Relaxed structures: amorphous Sn38Zn36Ga26 oxide

A learned potential made each cell by melting and quenching, and DFT then relaxed it at 0 K.

A cell of the glass, with its volume free (Ga10O59Sn15Zn14), relaxed in r2SCAN+rVV10:
98
Lattice="10.7388 0 0 0 10.7388 0 0 0 10.7388" pbc="T T T"
O 5.751 1.419 0.034
Zn 0.942 5.003 0.038
O 8.058 8.124 0.137
O 5.048 5.128 0.189
Ga 3.659 6.639 0.366
Zn 8.327 10.062 0.365
O 9.327 1.537 0.491
O 10.246 9.528 0.52
Zn 6.518 7.113 0.611
Ga 4.646 0.186 0.824
Ga 7.453 1.899 0.809
Zn 9.871 7.632 0.823
O 10.095 5.069 1.239
Sn 0.246 0.359 1.44
O 7.341 0.263 1.729
O 3.574 1.199 1.914
Sn 2.641 2.932 1.937
Ga 5.818 4.592 1.909
O 7.118 3.3 2.003
O 0.769 2.234 2.076
O 3.227 6.876 2.128
O 6.598 6.212 2.263
O 4.859 9.811 2.297
O 0.031 7.263 2.41
O 1.663 9.969 2.575
O 4.228 4.058 2.669
O 1.673 4.548 2.816
O 10.003 0.518 3.189
Sn 10.499 5.346 3.193
Ga 6.456 10.342 3.208
Ga 3.199 5.54 3.349
Zn 7.443 7.245 3.644
Sn 1.216 8.25 3.623
O 7.78 9.12 3.721
Sn 3.326 10.6 3.705
Zn 7.784 2.868 3.78
O 9.646 3.575 3.798
O 2.398 1.851 4.029
Sn 0.296 2.171 4.121
O 7.401 1.053 4.395
O 9.014 6.158 4.403
O 2.937 8.629 4.506
O 1.026 6.35 4.608
Sn 9.091 10.339 4.738
O 5.18 10.479 4.69
O 6.639 3.95 5.007
O 10.535 8.893 4.985
O 3.687 5.422 5.111
O 6.506 6.668 5.233
O 10.093 1.173 5.606
O 2.591 0.086 5.74
O 1.15 3.337 5.736
O 4.587 2.256 5.895
Sn 7.841 5.313 5.912
Zn 10.226 7.202 5.889
Sn 6.189 0.765 6.085
Sn 4.919 4.21 6.122
Zn 1.924 5.22 6.117
Sn 2.58 1.998 6.208
Zn 2.803 9.082 6.447
O 7.956 10.22 6.452
Zn 5.664 7.467 6.603
O 9.142 4.064 6.724
Zn 9.06 2.216 6.892
O 8.822 6.586 7.166
O 7.109 2.017 7.35
O 0.81 6.378 7.328
O 3.212 4.249 7.396
O 6.128 5.176 7.438
O 4.125 8.104 7.421
O 5.258 0.121 7.822
Zn 10.29 4.954 7.935
Ga 8.817 10.405 8.114
O 2.371 1.79 8.196
O 6.668 8.176 8.194
O 1.826 9.248 8.19
O 9.902 1.141 8.272
O 9.757 8.828 8.371
O 4.99 2.96 8.833
Sn 8.366 7.442 8.938
Sn 0.883 7.703 8.859
Sn 5.026 9.108 8.895
Ga 6.252 1.377 8.954
Ga 3.156 3.249 9.027
Zn 2.171 0.113 9.18
Sn 6.175 4.465 9.346
O 7.498 10.659 9.396
O 10.546 3.841 9.51
Ga 10.433 1.994 9.782
O 10.172 6.673 9.781
O 7.596 5.77 9.862
O 7.554 3.133 9.985
O 2.082 6.566 10.124
O 3.826 10.204 10.075
O 4.959 7.767 10.433
O 1.142 1.037 10.487
O 2.528 3.712 10.734
Zn 8.893 4.4 10.699

A cell of the glass, with its volume free (Ga10O59Sn15Zn14), relaxed in r2SCAN+rVV10:
98
Lattice="10.6105 0 0 0 10.6105 0 0 0 10.6105" pbc="T T T"
O 5.084 0.173 0.013
O 8.441 3.712 0.196
O 1.026 7.571 0.153
O 3.504 5.877 0.508
Ga 1.083 9.46 0.462
O 5.185 8.261 0.637
O 8.08 9.593 0.587
O 7.42 6.007 1.066
O 6.882 1.929 1.169
O 0.089 4.765 1.34
O 0.277 2.257 1.356
O 3.349 3.264 1.432
Ga 3.912 9.851 1.465
Sn 6.962 4.003 1.634
Ga 0.79 6.43 1.641
O 0.05 9.989 1.885
Sn 6.054 7.069 2.028
O 2.482 0.469 2.122
Ga 2.049 2.207 2.09
O 2.583 8.66 2.307
Zn 3.61 4.964 2.352
Sn 8.841 9.163 2.428
Ga 6.358 0.961 2.647
O 10.057 7.382 2.603
O 5.527 5.143 2.701
O 5.204 10.178 2.706
Sn 10.186 3.5 2.936
O 2.039 5.879 2.911
O 7.312 8.148 3.15
O 8.221 3.887 3.209
O 7.922 0.195 3.345
O 5.775 2.457 3.517
Sn 1.357 9.806 3.5
O 1.53 3.036 3.693
Zn 3.045 7.331 3.729
O 4.955 7.446 3.699
O 9.935 1.84 4.247
O 10.381 5.02 4.287
Zn 5.706 9.156 4.329
O 9.91 9.373 4.303
Sn 10.215 7.043 4.624
O 1.395 8.042 4.673
Zn 5.125 5.872 4.918
O 1.959 0.388 4.974
Zn 1.697 4.724 4.958
Zn 8.235 4.626 5.051
Sn 8.828 0.283 5.196
Ga 0.862 1.874 5.302
O 5.583 0.16 5.409
O 3.197 5.886 5.424
Sn 5.808 2.209 5.45
O 8.449 6.642 5.462
O 6.15 4.254 5.69
O 3.751 8.678 5.834
Zn 3.655 0.042 6.054
O 7.643 1.619 6.162
O 3.995 2.162 6.278
O 7.844 9.411 6.306
O 1.372 3.278 6.404
O 0.678 6.214 6.378
O 10.289 0.771 6.576
O 5.812 6.731 6.604
Sn 2.323 7.456 6.57
O 8.999 4.166 6.757
Sn 7.629 7.552 7.167
Zn 6.537 10.509 7.325
Ga 9.976 5.494 7.5
O 1.135 8.785 7.54
Zn 4.791 8.283 7.6
Zn 8.593 2.54 7.693
Sn 2.773 2.822 7.731
Sn 5.91 4.812 7.653
O 4.608 10.282 7.854
Ga 0.621 10.52 7.894
O 9.386 7.261 7.992
O 2.157 0.894 8.145
O 6.592 2.964 8.159
O 3.993 4.495 8.198
O 3.324 7.233 8.311
O 7.292 5.878 8.497
O 6.535 8.557 8.595
Zn 0.175 7.894 9.029
O 7.22 0.501 9.148
O 9.788 1.967 9.13
Ga 3.621 0.263 9.253
O 10.205 5.197 9.3
O 4.066 2.137 9.36
O 1.816 3.53 9.47
O 10.591 9.944 9.603
Sn 6.091 2.018 9.901
Zn 8.344 5.54 10.039
Zn 8.993 0.417 10.06
Sn 3.634 4.121 10.24
Zn 3.244 7.507 10.188
Ga 6.441 9.448 10.235
Sn 10.462 3.464 10.313
O 2.815 9.603 10.404
O 5.653 3.931 10.585
